Relaxed structures from a DFT study of gaseous CHF2CHF; name: 1,2,2-trifluoroethyl radical

They can include metastable forms and fragments. An ion may have rearranged or come apart. Learned potentials proposed many of the starting structures.

The neutral form of the molecule with SMILES F[CH]C(F)F (2 C, 3 F and 2 H atoms, doublet), relaxed in ωB97X-D3(BJ):
7
pbc="F F F"
F 1.731 -0.073 0.7
C 0.833 -0.033 -0.284
C -0.584 -0.127 0.148
F -1.045 1.083 0.611
F -1.349 -0.456 -0.927
H 1.149 0.467 -1.193
H -0.736 -0.861 0.945

The cation of the molecule with SMILES F[CH]C(F)F (2 C, 3 F and 2 H atoms, charge +1, singlet), relaxed in ωB97X-D3(BJ):
7
pbc="F F F"
F 1.409 -0.908 -0.678
C 0.856 -0.084 0.057
C -0.664 0.063 0.011
F -0.909 1.375 0.087
F -1.127 -0.467 -1.113
H 1.502 0.487 0.739
H -1.067 -0.465 0.897

The anion of the molecule with SMILES F[CH]C(F)F (2 C, 3 F and 2 H atoms, charge -1, singlet), relaxed in ωB97X-D3(BJ):
7
pbc="F F F"
F 1.779 -0.259 0.754
C 0.96 -0.245 -0.338
C -0.329 0.034 -0.229
F -1.903 0.649 1.806
F -1.007 0.002 -1.426
H 1.486 -0.48 -1.257
H -0.986 0.299 0.69
